Relaxed structures from a DFT study of the recoil ejection of O from the surface of bare rutile GeO2(110)

They can include metastable forms, forms that only their symmetry keeps from distorting, and reference structures, such as a clean host or a free molecule. Many lattices were held, and may come from another functional. Learned potentials proposed many of the starting structures, and made any amorphous part.

A slab (48 Ge and 96 O atoms), relaxed in r2SCAN with the first 72 atoms held:
144
Lattice="10.6193 0 0 3.3333 10.0826 0 0 0 25.9" pbc="T T F"
O 6.471 0.84 2
O 8.796 2.521 2
O 11.122 4.201 2
O 2.828 5.881 2
O 5.153 7.562 2
O 7.478 9.242 2
Ge 5.308 0 3.067
Ge 7.633 1.68 3.067
Ge 9.959 3.361 3.067
Ge 12.284 5.041 3.067
Ge 3.99 6.722 3.067
Ge 6.316 8.402 3.067
O 8.778 0.096 3.162
O 4.163 1.584 3.163
O 11.103 1.776 3.162
O 6.489 3.264 3.163
O 2.809 3.457 3.162
O 8.814 4.944 3.163
O 5.135 5.137 3.162
O 11.139 6.625 3.163
O 7.46 6.818 3.162
O 2.846 8.305 3.163
O 9.786 8.498 3.162
O 5.171 9.986 3.163
Ge 10.618 0 3.459
Ge 2.324 1.68 3.459
Ge 4.649 3.361 3.459
Ge 6.975 5.041 3.459
Ge 9.3 6.722 3.459
Ge 11.625 8.402 3.459
O 6.47 0.84 4.44
O 8.796 2.52 4.44
O 11.121 4.2 4.44
O 2.827 5.881 4.44
O 5.153 7.561 4.44
O 7.478 9.242 4.44
O 10.617 0 5.256
O 2.323 1.68 5.256
O 4.649 3.361 5.256
O 6.974 5.041 5.256
O 9.299 6.722 5.256
O 11.625 8.402 5.256
Ge 6.47 0.84 6.282
Ge 8.795 2.52 6.282
Ge 11.121 4.2 6.282
Ge 2.827 5.881 6.282
Ge 5.152 7.561 6.282
Ge 7.478 9.242 6.282
O 8.347 0.692 6.391
O 4.593 0.988 6.39
O 10.672 2.372 6.391
O 6.918 2.668 6.39
O 2.378 4.053 6.391
O 9.244 4.349 6.39
O 4.704 5.733 6.391
O 11.569 6.029 6.39
O 7.029 7.413 6.391
O 3.275 7.71 6.39
O 9.355 9.094 6.391
O 5.601 9.39 6.39
Ge 1.16 0.84 6.512
Ge 3.486 2.52 6.512
Ge 5.811 4.201 6.512
Ge 8.137 5.881 6.512
Ge 10.462 7.562 6.512
Ge 12.788 9.242 6.512
O 10.617 -0.001 7.677
O 2.323 1.68 7.677
O 4.649 3.36 7.677
O 6.974 5.041 7.677
O 9.3 6.721 7.677
O 11.625 8.402 7.677
O 6.47 0.84 8.258
O 8.795 2.521 8.258
O 11.121 4.201 8.258
O 2.827 5.882 8.258
O 5.153 7.562 8.258
O 7.478 9.242 8.258
Ge 5.308 0 9.433
Ge 7.633 1.68 9.433
Ge 9.959 3.361 9.433
Ge 12.284 5.041 9.433
Ge 3.99 6.722 9.433
Ge 6.315 8.402 9.433
O 8.741 0.147 9.556
O 4.2 1.533 9.557
O 11.066 1.828 9.556
O 6.525 3.214 9.557
O 2.773 3.508 9.556
O 8.851 4.894 9.557
O 5.098 5.189 9.556
O 11.176 6.574 9.557
O 7.424 6.869 9.556
O 2.882 8.255 9.557
O 9.749 8.549 9.556
O 5.208 9.935 9.557
Ge 10.618 0 9.665
Ge 2.324 1.68 9.665
Ge 4.649 3.361 9.665
Ge 6.975 5.041 9.665
Ge 9.3 6.722 9.665
Ge 11.625 8.402 9.665
O 6.471 0.84 10.694
O 8.796 2.52 10.694
O 11.121 4.201 10.694
O 2.828 5.881 10.694
O 5.153 7.562 10.694
O 7.479 9.242 10.694
O 10.617 0 11.526
O 2.323 1.681 11.526
O 4.649 3.361 11.527
O 6.974 5.042 11.526
O 9.3 6.722 11.527
O 11.625 8.403 11.527
Ge 6.471 0.841 12.504
Ge 8.796 2.521 12.504
Ge 11.121 4.201 12.504
Ge 2.828 5.882 12.504
Ge 5.153 7.562 12.504
Ge 7.478 9.243 12.504
O 8.311 0.742 12.801
O 4.63 0.939 12.8
O 10.637 2.423 12.801
O 6.955 2.619 12.8
O 2.343 4.103 12.801
O 9.28 4.3 12.8
O 4.668 5.784 12.801
O 11.606 5.98 12.8
O 6.994 7.464 12.801
O 3.312 7.661 12.8
O 9.319 9.145 12.801
O 5.637 9.341 12.8
Ge 1.161 0.841 12.901
Ge 3.486 2.521 12.901
Ge 5.812 4.202 12.901
Ge 8.137 5.882 12.901
Ge 10.463 7.562 12.901
Ge 12.788 9.243 12.901
O 10.618 0 13.988
O 2.324 1.681 13.988
O 4.649 3.361 13.988
O 6.975 5.042 13.988
O 9.3 6.722 13.988
O 11.625 8.402 13.989
